Relaxed structures: Fm-3m NiO(100) on P21/c SrBiO3(010)

3 cells of NiO(100) on 1 of SrBiO3(010), with [01-1] along [100]; the film is strained by +1.3% and −3.8% in the plane and +0.8% along its normal. The learned potential PET-MAD placed the film on the substrate, for up to three pairs of terminations. DFT then relaxed up to 6 Å on each side of the interface, with the rest of the substrate held and the rest of the film rigid, and the same atoms of each slab alone.

The strained slab of Fm-3m NiO(100) alone (54 Ni and 54 O atoms), relaxed in r2SCAN+rVV10:
108
Lattice="5.9366 0 0 0 8.4787 0 0 0 30.24" pbc="T T F"
O 0.844 2.101 6.748
O 3.812 2.101 6.748
O 0.844 4.928 6.748
O 3.813 4.928 6.748
O 0.844 7.754 6.748
O 3.813 7.754 6.748
Ni 2.332 0.688 6.761
Ni 5.3 0.688 6.761
Ni 2.332 3.515 6.761
Ni 5.3 3.514 6.761
Ni 2.332 6.341 6.762
Ni 5.3 6.341 6.761
O 2.319 0.688 8.83
O 5.287 0.688 8.831
Ni 0.836 2.101 8.816
Ni 3.804 2.101 8.816
O 2.319 3.514 8.831
O 5.287 3.514 8.83
Ni 0.836 4.927 8.816
Ni 3.804 4.927 8.816
O 2.318 6.341 8.831
O 5.287 6.341 8.83
Ni 0.836 7.754 8.816
Ni 3.804 7.754 8.816
Ni 2.32 0.688 10.925
Ni 5.288 0.688 10.925
O 0.836 2.101 10.929
O 3.805 2.101 10.929
Ni 2.32 3.514 10.925
Ni 5.289 3.514 10.925
O 0.836 4.927 10.929
O 3.805 4.927 10.929
Ni 2.32 6.34 10.925
Ni 5.289 6.34 10.925
O 0.836 7.754 10.929
O 3.805 7.753 10.929
O 2.321 0.688 13.029
O 5.29 0.688 13.029
Ni 0.837 2.101 13.029
Ni 3.806 2.101 13.029
O 2.321 3.514 13.029
O 5.29 3.514 13.029
Ni 0.837 4.927 13.029
Ni 3.806 4.927 13.029
O 2.321 6.34 13.029
O 5.29 6.34 13.029
Ni 0.837 7.753 13.029
Ni 3.806 7.753 13.029
Ni 2.316 0.688 15.12
Ni 5.285 0.688 15.12
O 0.832 2.101 15.12
O 3.8 2.101 15.12
Ni 2.316 3.514 15.12
Ni 5.285 3.514 15.12
O 0.832 4.927 15.12
O 3.8 4.927 15.12
Ni 2.316 6.34 15.12
Ni 5.285 6.34 15.12
O 0.832 7.753 15.12
O 3.8 7.753 15.12
O 2.311 0.688 17.211
O 5.279 0.688 17.211
Ni 0.827 2.101 17.211
Ni 3.795 2.101 17.211
O 2.311 3.514 17.211
O 5.279 3.514 17.211
Ni 0.827 4.927 17.211
Ni 3.795 4.927 17.211
O 2.311 6.34 17.211
O 5.279 6.34 17.211
Ni 0.827 7.753 17.211
Ni 3.795 7.753 17.211
Ni 2.31 0.688 19.334
Ni 5.278 0.688 19.334
O 0.826 2.101 19.315
O 3.795 2.101 19.316
Ni 2.31 3.514 19.334
Ni 5.278 3.514 19.334
O 0.826 4.927 19.315
O 3.795 4.927 19.316
Ni 2.31 6.34 19.334
Ni 5.278 6.34 19.334
O 0.826 7.754 19.315
O 3.795 7.753 19.316
O 2.309 0.688 21.43
O 5.277 0.688 21.431
Ni 0.825 2.101 21.45
Ni 3.793 2.101 21.45
O 2.309 3.514 21.43
O 5.278 3.514 21.431
Ni 0.825 4.927 21.45
Ni 3.793 4.927 21.45
O 2.309 6.34 21.43
O 5.278 6.34 21.431
Ni 0.825 7.754 21.45
Ni 3.793 7.754 21.45
Ni 2.309 0.688 23.562
Ni 5.277 0.688 23.562
O 0.825 2.101 23.573
O 3.793 2.101 23.573
Ni 2.309 3.515 23.562
Ni 5.277 3.514 23.562
O 0.825 4.928 23.573
O 3.793 4.928 23.573
Ni 2.309 6.341 23.562
Ni 5.277 6.341 23.562
O 0.825 7.754 23.573
O 3.793 7.754 23.573

The interface (16 Bi, 54 Ni, 102 O and 16 Sr atoms), relaxed in r2SCAN+rVV10:
188
Lattice="5.9366 0 0 0 8.4787 0 0 0 56" pbc="T T F"
O 4.599 4.269 6.549
O 1.898 3.98 6.837
Sr 3.134 6.045 7.336
Bi 0.159 0.109 7.783
Bi 0.197 4.249 7.829
Sr 3.337 2.408 7.885
O 0.584 6.333 8.027
O 4.066 8.331 8.086
O 5.718 2.246 8.357
O 4.115 4.814 9.194
O 0.832 0.131 9.788
O 1.094 4.112 9.815
O 3.363 2.263 10.489
Sr 5.891 6.328 10.548
Bi 2.847 0.009 10.814
Bi 2.949 4.298 10.845
Sr 5.91 2.176 10.991
O 2.368 6.308 11.172
O 4.687 4.677 11.983
O 4.83 7.989 12.117
O 1.862 3.75 12.568
O 1.718 0.437 12.703
O 5.32 2.019 13.618
Sr 3.046 6.366 13.563
Bi 0 0 13.873
Bi 0 4.239 13.873
O 0.617 6.46 14.128
Sr 2.891 2.113 14.183
O 4.218 8.042 15.044
O 4.075 4.729 15.178
O 1.107 0.489 15.629
O 1.25 3.802 15.763
Sr 5.859 6.352 16.623
O 3.585 2.22 16.678
Bi 2.968 0 16.933
Bi 2.968 4.239 16.933
Sr 0.078 2.127 17.244
O 2.352 6.259 17.189
O 4.687 4.677 18.104
O 4.83 7.989 18.238
O 1.862 3.75 18.689
O 1.718 0.437 18.823
O 5.32 2.019 19.738
Sr 3.046 6.366 19.684
Bi 0 0 19.994
Bi 0 4.239 19.994
O 0.617 6.46 20.249
Sr 2.891 2.113 20.304
O 4.218 8.042 21.164
O 4.075 4.729 21.298
O 1.107 0.489 21.749
O 1.25 3.802 21.884
Sr 5.859 6.352 22.744
O 3.585 2.22 22.799
Bi 2.968 0 23.054
Bi 2.968 4.239 23.054
O 2.352 6.259 23.309
Sr 0.078 2.127 23.364
O 4.687 4.677 24.224
O 4.83 7.989 24.359
O 1.862 3.75 24.81
O 1.718 0.437 24.944
O 5.309 2.061 25.773
Sr 2.932 6.402 25.956
Bi 5.913 0.05 26.095
Bi 5.8 4.243 26.137
Sr 2.907 2.1 26.413
O 0.381 6.491 26.451
O 3.818 4.382 27.201
O 4.118 8.304 27.23
O 1.135 0.586 27.802
O 2.584 6.476 28.594
O 0.995 4.054 28.799
O 3.444 2.085 28.985
Bi 2.975 0.006 29.109
Sr 0.166 6.6 29.081
Bi 3.006 4.347 29.197
Sr 5.936 1.832 29.752
O 4.608 8.179 30.286
O 1.409 8.397 30.419
Ni 4.445 8.29 32.3
O 5.923 1.315 32.438
Ni 1.502 8.309 32.359
O 2.975 1.271 32.535
O 2.957 4.073 32.514
O 5.928 4.06 32.473
Ni 4.454 5.488 32.547
O 0.004 6.848 32.495
O 2.97 6.858 32.532
Ni 1.514 2.662 32.576
Ni 4.425 2.665 32.578
Ni 1.488 5.488 32.551
Ni 5.916 1.226 34.544
Ni 2.956 1.218 34.571
O 1.457 2.652 34.605
O 4.436 2.657 34.61
Ni 2.951 4.068 34.605
Ni 5.92 4.066 34.59
O 1.462 5.473 34.6
O 4.434 5.471 34.6
Ni 2.955 6.908 34.562
Ni 5.919 6.904 34.554
O 1.459 8.307 34.551
O 4.446 8.306 34.559
O 2.943 1.236 36.676
O 5.912 1.236 36.67
Ni 1.457 2.646 36.683
Ni 4.429 2.646 36.684
O 2.942 4.063 36.687
O 5.911 4.063 36.685
Ni 1.458 5.481 36.681
Ni 4.428 5.481 36.681
O 2.943 6.891 36.673
O 5.912 6.89 36.674
Ni 1.457 8.303 36.661
Ni 4.429 8.303 36.661
Ni 2.935 1.237 38.766
Ni 5.903 1.237 38.766
O 1.451 2.651 38.766
O 4.419 2.651 38.766
Ni 2.935 4.064 38.766
Ni 5.903 4.064 38.766
O 1.451 5.477 38.766
O 4.419 5.477 38.766
Ni 2.935 6.89 38.766
Ni 5.903 6.89 38.766
O 1.451 8.303 38.766
O 4.419 8.303 38.766
O 2.93 1.237 40.857
O 5.898 1.237 40.857
Ni 1.446 2.651 40.857
Ni 4.414 2.651 40.857
O 2.93 4.064 40.857
O 5.898 4.064 40.857
Ni 1.446 5.477 40.857
Ni 4.414 5.477 40.857
O 2.93 6.89 40.857
O 5.898 6.89 40.857
Ni 1.446 8.303 40.857
Ni 4.414 8.303 40.857
Ni 2.925 1.237 42.948
Ni 5.893 1.237 42.948
O 1.44 2.651 42.948
O 4.409 2.651 42.948
Ni 2.925 4.064 42.948
Ni 5.893 4.064 42.948
O 1.44 5.477 42.948
O 4.409 5.477 42.948
Ni 2.925 6.89 42.948
Ni 5.893 6.89 42.948
O 1.44 8.303 42.948
O 4.409 8.303 42.948
O 2.924 1.238 45.052
O 5.893 1.237 45.052
Ni 1.44 2.651 45.071
Ni 4.408 2.651 45.07
O 2.924 4.064 45.052
O 5.893 4.064 45.052
Ni 1.44 5.477 45.071
Ni 4.408 5.477 45.07
O 2.924 6.89 45.052
O 5.892 6.89 45.052
Ni 1.439 8.303 45.071
Ni 4.408 8.303 45.07
Ni 2.922 1.237 47.186
Ni 5.891 1.238 47.187
O 1.439 2.65 47.168
O 4.407 2.65 47.166
Ni 2.922 4.064 47.186
Ni 5.891 4.064 47.187
O 1.438 5.477 47.168
O 4.407 5.477 47.166
Ni 2.922 6.89 47.186
Ni 5.891 6.89 47.187
O 1.439 8.303 47.168
O 4.407 8.303 47.166
O 2.922 1.238 49.309
O 5.891 1.238 49.31
Ni 1.438 2.651 49.299
Ni 4.407 2.651 49.298
O 2.922 4.064 49.309
O 5.891 4.064 49.31
Ni 1.438 5.477 49.299
Ni 4.407 5.477 49.298
O 2.922 6.89 49.309
O 5.891 6.89 49.31
Ni 1.438 8.303 49.299
Ni 4.407 8.303 49.298
